Relaxed point defects in NiBiKO3 (P21/m)

Each is one defect in a periodic cell, named by the atoms that it adds and removes. Nearby atoms may have rearranged, and its site needn't be the most stable one. Unless it was free, the lattice is the bulk crystal's, which may come from another functional.

One Ni vacancy (Bi8K8Ni7O24, charge -2), loosely relaxed in r2SCAN+rVV10:
47
Lattice="-6.1488 0 -7.512 6.9662 -6.9725 -0.1362 -6.9662 -6.9725 0.1362" pbc="T T T"
O -3.458 -5.258 -7.526
Ni -6.161 -10.291 -7.429
Ni -9.667 -6.95 -7.363
O -7.055 -5.309 -7.403
O -7.027 -11.927 -7.339
O -10.464 -5.21 -7.212
K -0.18 -8.564 -5.865
O -2.065 -6.742 -5.893
O -1.973 -10.597 -5.849
O -5.612 -3.822 -5.797
O -5.603 -10.574 -5.653
O -5.655 -6.752 -5.732
O -2.326 -3.666 -5.747
O -9.153 -6.701 -5.575
Bi -0.483 -5.176 -5.473
K -3.826 -8.667 -5.363
Bi -3.959 -5.244 -5.438
K -4.022 -1.673 -5.427
Bi -3.965 -12.072 -5.257
Bi -7.457 -5.209 -5.307
K -7.458 -8.674 -5.177
O 1.38 -6.516 -5.216
O -7.523 -7.428 -2.305
K 1.314 -5.271 -2.341
Bi -2.177 -1.871 -2.261
Bi 1.316 -8.734 -2.213
K -2.319 -5.277 -2.155
K -2.122 -12.27 -2.092
Bi -2.182 -8.7 -2.08
Bi -5.659 -8.767 -2.046
O 3.01 -7.242 -1.944
O -0.54 -3.37 -1.866
O -3.819 -10.277 -1.77
O -0.489 -7.192 -1.787
O -0.531 -10.122 -1.721
K -5.965 -5.381 -1.652
O -4.17 -3.348 -1.668
O -4.078 -7.202 -1.626
O 4.321 -8.735 -0.306
Ni 3.524 -6.994 -0.156
O 0.882 -2.016 -0.179
O 0.912 -8.634 -0.116
Ni 0.018 -3.653 -0.089
O -2.685 -8.687 0.008
Ni 0.002 -6.972 -0.004
Ni -3.48 -10.458 0.065
Ni -3.48 -3.486 0.065

One Bi vacancy (Bi7K8Ni8O24, charge -3), loosely relaxed in r2SCAN+rVV10:
47
Lattice="-6.1488 0 -7.512 6.9662 -6.9725 -0.1362 -6.9662 -6.9725 0.1362" pbc="T T T"
Ni 0.762 -6.951 -7.643
Ni -2.699 -6.939 -7.558
Ni -2.697 -3.518 -7.557
Ni -6.209 -10.484 -7.509
Ni -6.097 -6.977 -7.477
O -3.557 -5.229 -7.46
Ni -6.098 -3.478 -7.477
O -7.05 -12.203 -7.428
O -6.875 -5.227 -7.385
O -2.042 -10.694 -5.853
O 1.02 -6.811 -5.822
O -2.269 -6.741 -5.764
O -2.263 -3.732 -5.764
O -5.946 -10.638 -5.69
O -5.568 -6.793 -5.707
O -9.002 -6.75 -5.726
O -5.571 -3.677 -5.707
K -3.969 -8.99 -5.396
Bi -0.374 -5.237 -5.396
K -3.966 -1.481 -5.399
K -0.52 -8.742 -5.328
Bi -7.592 -5.234 -5.347
Bi -3.98 -5.236 -5.343
K -7.485 -8.699 -5.198
K 1.259 -5.221 -2.262
K -2.235 -12.198 -2.238
Bi 1.345 -8.714 -2.161
K -2.211 -5.223 -2.176
Bi -2.139 -8.718 -2.054
K -5.656 -5.221 -2.056
Bi -2.138 -1.725 -2.055
Bi -5.622 -8.705 -2.034
O 2.979 -7.179 -1.869
O -0.468 -10.244 -1.842
O -3.967 -7.26 -1.768
O -0.494 -7.203 -1.762
O -3.953 -3.185 -1.768
O -0.498 -3.24 -1.761
O -3.986 -10.24 -1.729
O -7.421 -7.174 -1.7
O 0.818 -8.749 -0.103
O 4.303 -8.658 -0.144
O -4.015 -5.226 -0.142
O 0.822 -1.712 -0.107
O -2.665 -8.773 -0.009
Ni -3.402 -6.915 0.043
Ni -3.398 -3.541 0.047

One Bi vacancy (Bi7K8Ni8O24, charge -2, atomic moments summing to 1 μB), loosely relaxed in r2SCAN+rVV10:
47
Lattice="-6.1488 0 -7.512 6.9662 -6.9725 -0.1362 -6.9662 -6.9725 0.1362" pbc="T T T"
Ni -2.691 -6.948 -7.551
Ni -6.115 -6.975 -7.484
O -3.526 -5.228 -7.468
Ni -6.115 -3.48 -7.485
Ni -2.689 -3.509 -7.55
O -7.051 -12.203 -7.439
O -6.904 -5.227 -7.404
O -2.043 -10.695 -5.847
O 1.034 -6.805 -5.838
O -2.267 -6.745 -5.763
O -2.261 -3.727 -5.763
O -5.931 -10.641 -5.707
O -5.591 -6.771 -5.718
O -9.004 -6.749 -5.716
O -5.593 -3.699 -5.718
K -3.987 -8.963 -5.363
Bi -7.562 -5.235 -5.355
Bi -3.968 -5.236 -5.353
Bi -0.359 -5.235 -5.406
K -3.986 -1.505 -5.364
K -0.513 -8.735 -5.316
K -7.476 -8.707 -5.185
K -2.249 -12.198 -2.256
K -2.183 -5.224 -2.255
K 1.266 -5.222 -2.26
Bi -2.15 -8.734 -2.07
Bi 1.337 -8.705 -2.147
K -5.671 -5.221 -2.064
Bi -2.149 -1.711 -2.068
Bi -5.629 -8.712 -2.02
O 2.986 -7.189 -1.854
O -0.483 -10.237 -1.843
O -0.514 -7.214 -1.764
O -0.515 -3.229 -1.763
O -3.981 -10.23 -1.713
O -7.438 -7.182 -1.7
O -3.972 -7.249 -1.736
O -3.961 -3.196 -1.737
O -3.875 -5.228 -0.177
O 0.812 -8.746 -0.095
O 4.299 -8.695 -0.137
Ni 6.902 -6.953 -0.136
O 0.817 -1.714 -0.098
Ni -0.069 -10.482 -0.003
O -2.668 -8.735 -0.002
Ni -3.407 -6.919 0.066
Ni -3.404 -3.538 0.067

One interstitial O atom (Bi8K8Ni8O25, charge -2), loosely relaxed in r2SCAN+rVV10:
49
Lattice="-6.1488 0 -7.512 6.9662 -6.9725 -0.1362 -6.9662 -6.9725 0.1362" pbc="T T T"
Ni -6.232 -10.462 -7.481
O -6.902 -5.208 -7.453
O -7.009 -12.227 -7.382
Ni -2.71 -7.029 -7.402
O -3.493 -5.227 -7.427
O 1.341 -6.76 -5.886
O -9.018 -6.669 -5.933
O -2.069 -10.714 -5.819
O -2.125 -3.75 -5.794
O -5.861 -10.641 -5.662
O -5.594 -6.742 -5.739
O -5.67 -3.714 -5.735
O -2.212 -6.731 -5.619
K -3.892 -1.787 -5.49
K -3.979 -8.853 -5.36
K -0.432 -8.686 -5.438
Bi -7.433 -5.2 -5.385
Bi -3.975 -5.248 -5.37
Bi -0.427 -5.185 -5.422
Bi -3.814 -12.443 -5.347
K -7.51 -8.634 -5.242
O 3.816 -6.965 -3.893
K 1.368 -5.322 -2.295
Bi -2.196 -8.694 -2.161
K -2.183 -5.09 -2.17
Bi -2.376 -1.491 -2.187
K -2.275 -12.154 -2.053
Bi -5.744 -8.765 -2.104
Bi 1.258 -8.744 -2.136
K -5.725 -5.262 -2.082
O -3.944 -7.216 -1.892
O -0.291 -3.317 -1.875
O -0.493 -10.232 -1.797
O -0.572 -7.2 -1.786
O -4.037 -10.192 -1.724
O -7.519 -7.182 -1.66
O -4.092 -3.227 -1.705
O 2.857 -7.284 -1.566
Ni 6.948 -6.971 -0.15
O -2.662 -8.722 -0.095
O 0.731 -8.739 -0.07
O 4.271 -8.718 -0.091
Ni -3.442 -6.922 -0.11
Ni 0.065 -3.489 -0.051
Ni 3.479 -3.488 -0.072
O 0.828 -1.716 -0.15
Ni -0.009 -6.971 -0.007
O -4.273 -5.233 0.076
Ni -3.486 -3.488 0.062

One interstitial K atom (Bi8K9Ni8O24, charge +1), loosely relaxed in r2SCAN+rVV10:
49
Lattice="-6.1488 0 -7.512 6.9662 -6.9725 -0.1362 -6.9662 -6.9725 0.1362" pbc="T T T"
O -5.254 -8.826 -7.483
O -1.806 -8.723 -7.544
Ni 0.822 -6.935 -7.52
O -5.288 -1.667 -7.518
Ni -2.605 -10.458 -7.374
O -8.772 -8.749 -7.375
Ni -2.694 -7.009 -7.436
O -3.477 -5.24 -7.407
Ni -2.683 -3.477 -7.432
O -6.993 -12.206 -7.257
Ni -6.151 -10.498 -7.316
Ni -9.649 -7.066 -7.232
O -10.358 -5.248 -7.084
Bi -7.769 -5.445 -6.265
O -5.66 -6.748 -5.784
O -5.737 -3.807 -5.777
O -2.204 -6.74 -5.667
O 1.316 -6.726 -5.729
O -2.192 -3.747 -5.661
O -5.66 -10.737 -5.538
O -2.264 -10.645 -5.524
K -0.432 -8.672 -5.405
O -9.428 -6.939 -5.369
Bi -4.116 -5.259 -5.37
Bi -0.559 -5.232 -5.345
K -3.979 -8.707 -5.157
Bi -4.012 -12.248 -5.148
K -7.42 -8.696 -5.096
K -4.065 -1.881 -5.146
K -7.295 -4.292 -3.658
K -2.104 -5.235 -2.341
K 1.347 -5.227 -2.342
Bi 1.437 -8.827 -2.028
Bi -2.119 -8.741 -1.959
Bi -2.095 -1.707 -1.987
Bi -5.568 -8.634 -1.942
K -2.378 -12.244 -1.842
O -0.336 -7.375 -1.844
O -0.352 -3.115 -1.849
O 2.932 -7.277 -1.711
K -5.499 -5.287 -1.678
O -0.534 -10.283 -1.554
O -4.004 -10.164 -1.573
O -3.788 -7.172 -1.539
O -7.452 -7.13 -1.54
O -3.806 -3.329 -1.535
O -0.317 -5.251 -0.456
Ni 0.197 -7.044 -0.087
Ni 0.147 -3.467 -0.079

One interstitial Ni atom (Bi8K8Ni9O24, charge +2, atomic moments summing to 2 μB), loosely relaxed in r2SCAN+rVV10:
49
Lattice="-6.1488 0 -7.512 6.9662 -6.9725 -0.1362 -6.9662 -6.9725 0.1362" pbc="T T T"
O -6.98 -5.232 -7.451
O -3.467 -5.234 -7.497
O -7.011 -12.201 -7.353
Ni -5.092 -12.217 -6.833
O 1.199 -6.757 -5.907
O -5.748 -10.696 -5.769
O -2.175 -10.708 -5.759
O -5.649 -6.738 -5.763
O -2.165 -6.735 -5.78
O -5.646 -3.741 -5.767
O -2.169 -3.743 -5.78
O -9.142 -6.736 -5.623
K -3.975 -8.73 -5.374
Bi -7.262 -5.239 -5.358
Bi -3.912 -5.239 -5.434
Bi -0.558 -5.239 -5.375
K -3.978 -1.738 -5.381
K -0.487 -8.747 -5.337
K -7.456 -8.706 -5.205
Bi -3.5 -12.206 -5.019
Bi 1.33 -8.679 -2.202
K -5.686 -5.224 -2.23
K 1.254 -5.226 -2.217
Bi -5.637 -8.743 -2.068
Bi -2.194 -8.687 -2.129
K -2.263 -5.228 -2.145
Bi -2.193 -1.764 -2.133
K -2.2 -12.197 -2.016
O -0.514 -10.172 -1.823
O -0.521 -7.212 -1.812
O 2.983 -7.218 -1.844
O -0.522 -3.24 -1.813
O -3.985 -10.203 -1.708
O -7.477 -7.25 -1.693
O -4.01 -7.241 -1.698
O -4.006 -3.21 -1.699
O 4.326 -8.716 -0.16
Ni 3.482 -10.448 -0.069
O 0.795 -8.686 -0.122
Ni 3.495 -6.988 -0.068
O 0.79 -1.78 -0.125
Ni -0.124 -10.323 -0.035
O -2.645 -8.718 -0.022
Ni -0.027 -6.981 -0.041
Ni -0.027 -3.486 -0.043
Ni -0.139 -0.148 -0.039
Ni -3.476 -10.449 0.068
Ni -3.484 -6.984 0.067
O -4.191 -5.23 0.061

One interstitial Ni atom (Bi8K8Ni9O24, charge +1, atomic moments summing to 1 μB), loosely relaxed in r2SCAN+rVV10:
49
Lattice="-6.1488 0 -7.512 6.9662 -6.9725 -0.1362 -6.9662 -6.9725 0.1362" pbc="T T T"
Ni -2.657 -6.968 -7.564
Ni -2.657 -3.497 -7.562
Ni -4.916 -12.204 -7.505
Ni -6.189 -6.951 -7.481
O -3.478 -5.231 -7.501
Ni -6.186 -3.51 -7.479
Ni -6.146 -10.285 -7.373
O -7.041 -5.228 -7.436
Ni -6.146 -0.177 -7.37
O -6.824 -12.211 -7.284
O -2.337 -10.769 -5.864
O -2.162 -6.724 -5.781
O -2.159 -3.755 -5.782
O 1.169 -6.885 -5.655
O -9.304 -6.682 -5.725
O -5.73 -6.704 -5.682
O -5.729 -3.772 -5.682
O -5.798 -10.568 -5.521
Bi -4.002 -5.24 -5.455
Bi -7.582 -5.239 -5.404
K -0.582 -8.808 -5.299
K -3.959 -8.689 -5.29
Bi -0.527 -5.239 -5.349
K -3.956 -1.789 -5.29
Bi -4.038 -12.215 -5.231
K -7.547 -8.64 -5.165
K -5.646 -5.228 -2.602
K -2.211 -5.225 -2.256
Bi 1.343 -8.648 -2.156
K 1.245 -5.227 -2.196
Bi -2.127 -8.741 -2.071
Bi -2.125 -1.707 -2.071
K -2.13 -12.198 -2.034
Bi -5.623 -8.774 -2.022
O -3.937 -7.298 -1.822
O 3.011 -7.185 -1.837
O -3.936 -3.153 -1.82
O -3.958 -10.237 -1.697
O -0.382 -10.204 -1.671
O -0.527 -7.211 -1.749
O -0.525 -3.237 -1.746
O -7.345 -7.218 -1.534
O -4.028 -5.232 -0.298
O 4.31 -8.695 -0.136
O -2.656 -8.743 0.001
O 0.87 -8.608 -0.044
Ni -3.47 -6.991 -0.03
Ni -3.472 -3.473 -0.03
O 0.872 -1.852 -0.045

One interstitial Bi atom (Bi9K8Ni8O24, charge +3), loosely relaxed in r2SCAN+rVV10:
49
Lattice="-6.1488 0 -7.512 6.9662 -6.9725 -0.1362 -6.9662 -6.9725 0.1362" pbc="T T T"
Ni -6.204 -10.356 -7.48
Ni -2.695 -10.386 -7.493
Ni -6.09 -3.328 -7.493
O -6.979 -12.14 -7.442
Ni -6.186 -6.982 -7.414
Ni -9.646 -6.855 -7.402
O -10.493 -5.148 -7.284
O -6.81 -5.087 -7.237
Bi -4.315 -5.413 -6.407
O 1.454 -6.833 -5.929
O -2.291 -6.615 -5.944
O -2.248 -3.68 -5.945
Bi -4.06 -1.552 -5.895
O -2.218 -10.653 -5.711
O -5.718 -10.643 -5.707
O -5.536 -3.274 -5.692
O -9.129 -6.642 -5.605
Bi -0.71 -5.148 -5.58
O -5.98 -6.855 -5.549
Bi -4.059 -12.021 -5.371
K -3.969 -8.609 -5.307
K -0.611 -8.599 -5.312
Bi -7.544 -5.208 -5.228
K -7.55 -8.766 -5.12
K -3.801 -4.084 -3.819
K 1.339 -5.153 -2.499
K -2.183 -12.096 -2.367
Bi -5.596 -8.565 -2.173
Bi 1.335 -8.637 -2.141
Bi -2.098 -8.535 -2.136
Bi -2.115 -1.718 -2.093
O 3.1 -7.247 -2
O -3.897 -9.956 -1.855
K -5.862 -5.148 -1.906
K -2.027 -5.156 -1.819
O -0.312 -3.178 -1.784
O -0.57 -10.069 -1.743
O -7.525 -7.167 -1.661
O -4.006 -7.052 -1.67
O -0.364 -7.088 -1.705
O -4.054 -3.19 -1.571
O 3.09 -5.114 -0.593
Ni 3.614 -6.927 -0.255
O 0.836 -1.616 -0.17
Ni -3.377 -10.302 -0.102
O 4.331 -8.698 -0.145
Ni -0.049 -13.877 -0.027
O 0.806 -8.662 -0.04
O -2.61 -8.537 -0.031

One interstitial Bi atom (Bi9K8Ni8O24, charge +1, atomic moments summing to 2 μB), loosely relaxed in r2SCAN+rVV10:
49
Lattice="-6.1488 0 -7.512 6.9662 -6.9725 -0.1362 -6.9662 -6.9725 0.1362" pbc="T T T"
Ni -2.687 -10.411 -7.524
O -7.035 -12.095 -7.395
Ni -6.232 -10.344 -7.448
Ni -6.202 -7.021 -7.389
Ni -9.593 -6.762 -7.418
O -10.533 -5.124 -7.272
O -6.907 -5.208 -7.218
Bi -4.366 -5.316 -6.558
O 1.444 -6.819 -5.933
O -2.282 -6.648 -5.942
Bi -4.063 -1.685 -5.916
O -2.236 -10.657 -5.719
O -5.734 -10.637 -5.673
O -2.279 -3.698 -5.722
O -9.157 -6.619 -5.579
O -5.559 -3.282 -5.593
O -5.991 -6.861 -5.508
Bi -0.748 -5.185 -5.526
Bi -4.089 -12.069 -5.363
K -3.98 -8.591 -5.313
K -0.596 -8.619 -5.346
Bi -7.542 -5.228 -5.2
K -7.569 -8.763 -5.091
K -3.927 -4.474 -3.795
K 1.415 -5.122 -2.516
K -2.211 -12.049 -2.39
Bi 1.339 -8.663 -2.16
Bi -5.599 -8.512 -2.168
Bi -2.121 -1.734 -2.151
Bi -2.112 -8.481 -2.146
O 3.092 -7.275 -2.015
O -3.9 -9.875 -1.874
K -1.92 -5.118 -1.893
O -0.241 -3.143 -1.946
K -5.932 -5.145 -1.812
O -0.607 -10.058 -1.719
O -7.611 -7.127 -1.671
O -0.267 -7.063 -1.726
O -3.919 -6.942 -1.716
O -4.023 -3.238 -1.626
O 3.214 -5.18 -0.589
Ni 3.632 -6.973 -0.261
O 4.379 -8.758 -0.19
O 0.827 -1.522 -0.199
O -2.445 -8.343 -0.06
Ni -0.081 -13.837 -0.021
Ni -3.362 -10.21 0.02
O 0.835 -8.687 -0.047
Ni 0.052 -3.394 -0.023

One interstitial Bi atom (Bi9K8Ni8O24, charge +2, atomic moments summing to 1 μB), loosely relaxed in r2SCAN+rVV10:
49
Lattice="-6.1488 0 -7.512 6.9662 -6.9725 -0.1362 -6.9662 -6.9725 0.1362" pbc="T T T"
Ni -6.213 -10.356 -7.47
Ni -2.684 -10.397 -7.498
Ni -6.102 -3.333 -7.503
O -7.006 -12.12 -7.427
Ni -6.207 -7.011 -7.404
Ni -9.62 -6.818 -7.406
O -10.505 -5.135 -7.273
O -6.838 -5.119 -7.225
Bi -4.367 -5.395 -6.496
O 1.461 -6.828 -5.924
O -2.308 -6.617 -5.937
O -2.273 -3.665 -5.897
Bi -4.054 -1.606 -5.887
O -2.22 -10.651 -5.707
O -5.725 -10.645 -5.694
O -5.559 -3.271 -5.663
O -9.142 -6.635 -5.59
Bi -0.741 -5.147 -5.569
O -5.99 -6.861 -5.526
Bi -4.069 -12.041 -5.366
K -3.976 -8.606 -5.307
K -0.61 -8.592 -5.325
Bi -7.546 -5.212 -5.216
K -7.556 -8.769 -5.101
K -3.857 -4.253 -3.814
K 1.364 -5.143 -2.507
K -2.188 -12.083 -2.379
Bi -5.592 -8.54 -2.157
Bi 1.346 -8.653 -2.145
Bi -2.092 -8.514 -2.142
Bi -2.115 -1.729 -2.115
O 3.105 -7.258 -2.013
K -5.88 -5.145 -1.87
O -3.896 -9.925 -1.848
K -1.977 -5.14 -1.83
O -0.282 -3.164 -1.834
O -0.584 -10.071 -1.739
O -7.551 -7.156 -1.67
O -0.334 -7.086 -1.723
O -3.961 -7.005 -1.689
O -4.021 -3.213 -1.594
O 3.143 -5.122 -0.6
Ni 3.619 -6.94 -0.258
O 4.349 -8.722 -0.161
O 0.832 -1.582 -0.167
Ni -3.379 -10.27 -0.074
Ni -0.058 -13.863 -0.023
O 0.825 -8.687 -0.045
O -2.547 -8.471 -0.045

O in place of one K atom (Bi8K7Ni8O25, charge -1), loosely relaxed in r2SCAN+rVV10:
48
Lattice="-6.1488 0 -7.512 6.9662 -6.9725 -0.1362 -6.9662 -6.9725 0.1362" pbc="T T T"
O -3.53 -5.259 -7.534
Ni -2.725 -3.504 -7.487
O -10.493 -5.206 -7.383
O -8.926 -8.722 -7.34
Ni -9.696 -6.966 -7.332
O -2.111 -10.758 -5.96
O -2.111 -6.691 -5.986
O -5.724 -10.672 -5.851
O 1.345 -6.672 -5.913
O -5.728 -6.779 -5.844
O -5.625 -3.816 -5.776
O -2.233 -3.789 -5.719
O -9.195 -6.693 -5.563
Bi -0.496 -5.253 -5.543
Bi -3.995 -11.997 -5.44
K -0.612 -8.725 -5.422
Bi -3.985 -5.467 -5.445
Bi -7.46 -5.228 -5.394
K -4.006 -1.758 -5.324
K -7.345 -8.727 -5.216
O -2.69 -8.594 -3.854
K -2.272 -12.209 -2.252
Bi 1.319 -8.72 -2.253
K -2.278 -5.241 -2.255
K 1.235 -5.221 -2.277
Bi -2.113 -1.752 -2.165
Bi -5.587 -8.711 -2.063
K -5.731 -5.237 -2.128
O 2.921 -7.226 -1.967
O -0.615 -10.196 -1.867
Bi -2.234 -8.703 -1.939
O -0.594 -7.23 -1.853
O -4.038 -3.24 -1.815
O -0.497 -3.248 -1.838
O -7.462 -7.221 -1.703
O -3.935 -10.196 -1.626
O -3.96 -7.231 -1.594
O 4.302 -8.721 -0.271
O 0.772 -8.723 -0.202
Ni 3.453 -6.994 -0.178
Ni -0.064 -10.442 -0.099
Ni -0.054 -6.998 -0.092
O 0.82 -1.755 -0.124
O -0.842 -12.196 0.003
O -0.846 -5.249 0.013
Ni -3.507 -3.476 -0.024
Ni 0.006 -3.509 -0.04
Ni -6.961 -6.969 0.095

O in place of one K atom (Bi8K7Ni8O25, charge -3), loosely relaxed in r2SCAN+rVV10:
48
Lattice="-6.1488 0 -7.512 6.9662 -6.9725 -0.1362 -6.9662 -6.9725 0.1362" pbc="T T T"
O -8.91 -8.686 -7.457
O -6.885 -5.248 -7.49
O -3.52 -5.227 -7.471
O -7.008 -12.142 -7.42
Ni -9.678 -6.923 -7.436
Ni -2.748 -3.415 -7.435
O -1.959 -10.785 -6.158
O -5.661 -10.633 -5.784
O -5.656 -6.765 -5.791
O 1.002 -6.84 -5.818
O -2.16 -6.685 -5.836
O -5.613 -3.731 -5.768
O -9.053 -6.686 -5.686
O -2.245 -3.721 -5.664
Bi -7.387 -5.282 -5.398
Bi -3.962 -5.317 -5.394
Bi -0.433 -5.259 -5.449
K -4.027 -1.582 -5.389
Bi -3.772 -11.709 -5.34
K -0.754 -8.782 -5.314
K -7.359 -8.722 -5.342
O -2.991 -10.243 -3.853
Bi 1.227 -8.639 -2.302
K 1.352 -5.101 -2.331
Bi -2.386 -8.861 -2.21
K -2.194 -5.336 -2.181
Bi -2.201 -1.718 -2.219
K -2.29 -12.173 -2.093
Bi -5.717 -8.644 -2.063
K -5.741 -5.148 -2.098
O 2.94 -7.2 -1.915
O -0.26 -7.089 -1.926
O -3.944 -3.208 -1.93
O -0.558 -10.184 -1.831
O -0.579 -3.228 -1.825
O -4.14 -7.175 -1.695
O -7.48 -7.149 -1.707
O -4.107 -10.113 -1.492
O 4.326 -8.684 -0.285
O 0.866 -8.722 -0.199
Ni -0.014 -10.41 -0.052
Ni 0.094 -6.962 -0.094
Ni 3.444 -6.983 -0.1
Ni 6.853 -6.962 -0.139
Ni -3.437 -3.484 -0.149
O 0.714 -1.706 -0.122
Ni -0.019 -3.471 -0.034
O -4.287 -5.158 0.062

O in place of one Ni atom (Bi8K8Ni7O25, charge -2), loosely relaxed in r2SCAN+rVV10:
48
Lattice="-6.1488 0 -7.512 6.9662 -6.9725 -0.1362 -6.9662 -6.9725 0.1362" pbc="T T T"
Ni -2.643 -6.995 -7.573
Ni -2.669 -10.48 -7.516
Ni -6.133 -6.976 -7.475
O -3.473 -5.26 -7.461
Ni -2.701 -3.48 -7.528
Ni -6.122 -10.31 -7.38
O -7.051 -5.326 -7.36
O -6.993 -11.931 -7.283
Ni -9.661 -6.958 -7.349
O -10.473 -5.23 -7.195
O -2.033 -10.625 -5.775
K -0.181 -8.606 -5.782
O -2.051 -6.739 -5.815
O -5.643 -6.758 -5.705
O -5.602 -3.84 -5.709
O -2.348 -3.67 -5.703
O -5.553 -10.595 -5.609
O -9.157 -6.732 -5.584
Bi -3.96 -5.247 -5.364
Bi -0.464 -5.188 -5.424
K -3.831 -8.661 -5.284
K -4.005 -1.663 -5.314
Bi -3.942 -12.106 -5.218
K -7.451 -8.72 -5.185
Bi -7.466 -5.265 -5.242
O 1.35 -6.533 -5.137
O -7.648 -7.026 -3.104
K 1.304 -5.283 -2.304
Bi 1.314 -8.724 -2.163
K -2.278 -5.295 -2.118
Bi -2.21 -1.893 -2.101
K -2.175 -12.232 -1.98
Bi -2.148 -8.702 -2.038
Bi -5.613 -8.792 -1.938
O 2.994 -7.257 -1.853
O -0.477 -7.208 -1.758
O -0.535 -3.372 -1.775
O -3.899 -10.255 -1.729
O -0.511 -10.134 -1.666
K -5.902 -5.334 -1.728
O -4.06 -3.317 -1.662
O -7.545 -7.36 -1.629
O -4.038 -7.211 -1.621
O 4.278 -8.747 -0.166
O 0.936 -8.645 -0.071
O 0.969 -2.084 -0.066
O -2.687 -8.698 0.031
Ni 0.041 -3.685 -0.004

O in place of one Bi atom (Bi7K8Ni8O25, charge -3), loosely relaxed in r2SCAN+rVV10:
48
Lattice="-6.1488 0 -7.512 6.9662 -6.9725 -0.1362 -6.9662 -6.9725 0.1362" pbc="T T T"
Ni -2.662 -3.507 -7.57
O -6.946 -12.209 -7.451
Ni -6.074 -6.96 -7.502
Ni -2.673 -6.946 -7.532
O -3.52 -5.222 -7.456
Ni -6.071 -3.455 -7.496
O -6.853 -5.202 -7.409
O -2.061 -10.703 -5.874
O 0.895 -6.991 -5.84
O -8.988 -6.74 -5.782
O -2.207 -3.715 -5.77
O -5.946 -10.6 -5.731
O -5.556 -6.78 -5.724
O -2.303 -6.762 -5.725
O -5.569 -3.655 -5.723
K -3.968 -8.993 -5.415
Bi -7.597 -5.226 -5.381
Bi -3.986 -5.242 -5.353
Bi -0.411 -5.148 -5.432
K -3.898 -1.528 -5.408
K -0.587 -8.796 -5.178
K -7.453 -8.648 -5.208
O 1.661 -6.517 -4.623
K -2.212 -12.21 -2.258
K 1.31 -5.215 -2.326
Bi 1.392 -8.652 -2.198
K -2.17 -5.218 -2.202
Bi -5.579 -8.71 -2.084
Bi -2.105 -8.712 -2.065
K -5.606 -5.165 -2.141
Bi -2.103 -1.703 -2.046
O -0.453 -10.238 -1.878
O -3.952 -7.247 -1.816
O -0.465 -7.187 -1.781
O 3.025 -7.173 -1.827
O -0.468 -3.222 -1.78
O -3.868 -3.149 -1.806
O -3.942 -10.236 -1.738
O -7.319 -7.145 -1.701
O -4.011 -5.211 -0.192
O 0.84 -8.725 -0.132
O 4.362 -8.648 -0.125
O 0.914 -1.709 -0.148
Ni -0.027 -10.461 -0.038
O -2.646 -8.757 -0.027
Ni -3.4 -6.903 -0.002
Ni -3.373 -3.531 0.02
Ni -6.871 -6.923 0.094

O in place of one Bi atom (Bi7K8Ni8O25, charge -5), loosely relaxed in r2SCAN+rVV10:
48
Lattice="-6.1488 0 -7.512 6.9662 -6.9725 -0.1362 -6.9662 -6.9725 0.1362" pbc="T T T"
Ni -2.657 -3.476 -7.53
O -1.884 -8.661 -7.443
Ni -6.114 -6.998 -7.417
Ni -2.688 -6.913 -7.395
O -6.842 -5.181 -7.406
O -3.5 -5.188 -7.374
Ni -9.45 -3.556 -7.402
O 0.867 -7.001 -6.346
O -5.848 -10.749 -5.81
O -5.567 -3.576 -5.801
O -2.069 -10.745 -5.741
O -8.893 -6.772 -5.734
O -5.542 -6.744 -5.663
O -2.386 -3.575 -5.685
O -2.32 -6.705 -5.58
K -3.962 -8.975 -5.461
K -4.055 -1.309 -5.461
Bi -0.138 -5.441 -5.43
Bi -7.496 -5.231 -5.347
Bi -3.94 -5.1 -5.278
K -7.448 -8.801 -5.205
K -0.497 -8.767 -5.211
O 1.147 -7.026 -3.853
K -2.23 -12.269 -2.429
Bi -5.536 -8.647 -2.267
K -2.094 -5.266 -2.253
Bi 1.335 -8.462 -2.245
O -7.024 -7.016 -2.219
Bi -2.135 -8.752 -2.113
K 1.31 -5.155 -2.117
K -5.485 -4.961 -2.083
O -0.573 -10.25 -1.919
O -0.453 -3.229 -1.902
Bi -2.107 -1.667 -1.862
O -3.94 -7.222 -1.792
O -3.592 -3.191 -1.775
O -3.853 -10.261 -1.74
O -0.523 -7.243 -1.651
O 3.006 -7.132 -1.674
O 0.838 -1.681 -0.376
Ni -7.072 -6.935 -0.3
O -0.932 -12.208 -0.116
Ni -0.097 -10.486 -0.093
O 0.74 -8.747 -0.051
O -3.924 -5.23 -0.141
Ni 0.071 -3.418 -0.08
O -2.623 -8.754 -0.039
Ni -3.33 -6.923 0.025

O in place of one Bi atom (Bi7K8Ni8O25, charge -2, atomic moments summing to 1 μB), loosely relaxed in r2SCAN+rVV10:
48
Lattice="-6.1488 0 -7.512 6.9662 -6.9725 -0.1362 -6.9662 -6.9725 0.1362" pbc="T T T"
Ni -2.659 -3.497 -7.563
O -6.948 -12.208 -7.46
Ni -6.088 -6.961 -7.512
Ni -2.668 -6.953 -7.526
O -3.494 -5.22 -7.465
Ni -6.088 -3.457 -7.503
O -6.879 -5.205 -7.429
O -2.054 -10.703 -5.871
O 0.887 -6.986 -5.84
O -8.987 -6.74 -5.771
O -2.209 -3.71 -5.771
O -5.93 -10.608 -5.745
O -5.576 -6.761 -5.736
O -2.302 -6.764 -5.726
O -5.594 -3.678 -5.733
K -3.982 -8.973 -5.385
Bi -7.562 -5.227 -5.391
Bi -3.978 -5.243 -5.365
Bi -0.406 -5.144 -5.442
K -3.916 -1.556 -5.378
K -0.585 -8.79 -5.162
K -7.444 -8.657 -5.202
O 1.653 -6.53 -4.625
K -2.228 -12.209 -2.275
K -2.137 -5.22 -2.283
K 1.317 -5.213 -2.33
Bi 1.385 -8.641 -2.192
Bi -5.586 -8.713 -2.066
Bi -2.119 -8.731 -2.079
K -5.618 -5.162 -2.137
Bi -2.114 -1.687 -2.063
O -0.47 -10.23 -1.878
O -3.959 -7.235 -1.778
O -0.482 -7.203 -1.785
O 3.03 -7.179 -1.817
O -3.867 -3.159 -1.777
O -0.485 -3.206 -1.782
O -3.938 -10.227 -1.724
O -7.335 -7.152 -1.696
O -3.853 -5.208 -0.229
O 0.839 -8.724 -0.128
O 4.357 -8.681 -0.121
O 0.907 -1.71 -0.137
Ni -0.033 -10.459 -0.043
O -2.653 -8.719 -0.02
Ni -3.402 -6.904 0.024
Ni -3.366 -3.524 0.037
Ni -6.886 -6.927 0.096
